Relaxed point defects in ZrGe (Fm-3m)

Each is one defect in a periodic cell, named by the atoms that it adds and removes. Nearby atoms may have rearranged, and its site needn't be the most stable one. Unless it was free, the lattice is the bulk crystal's, which may come from another functional.

One Zr vacancy (Ge27Zr26), relaxed in r2SCAN:
53
Lattice="-8.2063 0 8.2063 0 -8.2063 8.2063 16.4125 16.4125 -16.4125" pbc="T T T"
Ge 13.68 13.68 -13.68
Zr 10.94 10.94 -10.94
Ge 13.68 10.939 -10.939
Ge 10.939 13.68 -10.939
Ge 8.206 8.206 -8.206
Zr 10.97 8.206 -8.206
Ge 13.767 8.206 -8.206
Ge 10.94 10.94 -8.206
Zr 8.206 10.97 -8.206
Ge 8.206 13.767 -8.206
Zr 5.472 5.472 -5.472
Ge 8.206 5.473 -5.473
Zr 10.94 5.472 -5.472
Ge 5.473 8.206 -5.473
Ge 10.94 8.206 -5.473
Zr 5.472 10.94 -5.472
Ge 8.206 10.94 -5.473
Zr 10.94 10.94 -5.472
Zr 8.206 8.206 -5.442
Ge 2.733 2.733 -2.733
Zr 5.472 2.734 -2.734
Ge 8.206 2.734 -2.734
Zr 2.734 5.472 -2.734
Ge 5.473 5.473 -2.733
Zr 8.206 5.477 -2.729
Ge 2.734 8.206 -2.734
Zr 5.477 8.206 -2.729
Ge 8.206 8.206 -2.645
Ge 2.645 0 0
Zr 5.442 0 0
Ge 0 2.645 0
Zr 2.729 2.729 0
Ge 5.473 2.734 0
Zr 0 5.442 0
Ge 2.734 5.473 0
Zr 5.477 5.477 0
Ge 0 0 2.645
Zr 0 -2.729 2.729
Ge 2.733 -2.733 2.733
Zr -2.729 0 2.729
Zr 2.729 0 2.729
Ge -2.733 2.733 2.733
Zr 0 2.729 2.729
Ge 2.733 2.733 2.733
Zr 0 0 5.442
Zr 0 -5.477 5.477
Zr -2.734 -2.734 5.472
Ge 0 -2.734 5.473
Zr -5.477 0 5.477
Ge -2.734 0 5.473
Zr -2.729 -5.477 8.206
Zr -5.477 -2.729 8.206
Ge -2.734 -2.734 8.206

One Ge vacancy (Ge26Zr27), relaxed in r2SCAN:
53
Lattice="-8.2063 0 8.2063 0 -8.2063 8.2063 16.4125 16.4125 -16.4125" pbc="T T T"
Zr 10.942 10.942 -10.893
Zr 13.67 13.67 -10.949
Ge 8.207 8.207 -8.205
Zr 10.942 8.209 -8.203
Ge 13.676 8.207 -8.205
Zr 8.209 10.942 -8.203
Ge 10.942 10.942 -8.22
Ge 8.207 13.676 -8.205
Zr 10.942 5.519 -5.471
Zr 8.209 8.209 -5.471
Ge 10.942 8.193 -5.471
Zr 5.519 10.942 -5.471
Ge 8.193 10.942 -5.471
Ge 2.735 2.735 -2.722
Ge 5.47 5.47 -2.737
Zr 8.213 5.464 -2.742
Ge 10.942 5.46 -2.746
Zr 5.464 8.213 -2.742
Ge 8.207 8.207 -2.737
Ge 5.46 10.942 -2.746
Zr 0.007 0.007 0.007
Ge 2.735 0.011 0.011
Zr 5.464 0.007 0.007
Ge 0.011 2.735 0.011
Zr 2.735 2.735 -0.048
Ge 5.46 2.735 0.011
Zr 0.007 5.464 0.007
Ge 2.735 5.46 0.011
Zr 5.464 5.464 0.007
Ge 2.735 -2.722 2.735
Ge 0.011 0.011 2.735
Zr 2.735 -0.048 2.735
Ge 5.46 0.011 2.735
Ge -2.722 2.735 2.735
Zr -0.048 2.735 2.735
Ge 0.011 5.46 2.735
Ge 5.46 5.46 2.735
Ge 0.001 -2.737 5.47
Zr 2.735 -2.738 5.468
Ge -2.737 0.001 5.47
Zr 0.007 0.007 5.464
Ge 2.735 0.011 5.46
Zr -2.738 2.735 5.468
Ge 0.011 2.735 5.46
Zr -2.738 -5.471 8.209
Zr -5.471 -2.738 8.209
Ge -2.737 -2.737 8.207
Zr -2.738 -8.203 10.942
Zr -5.471 -5.471 10.942
Zr -8.203 -2.738 10.942
Zr -2.738 -2.738 10.942
Zr -5.471 -8.203 13.674
Zr -8.203 -5.471 13.674
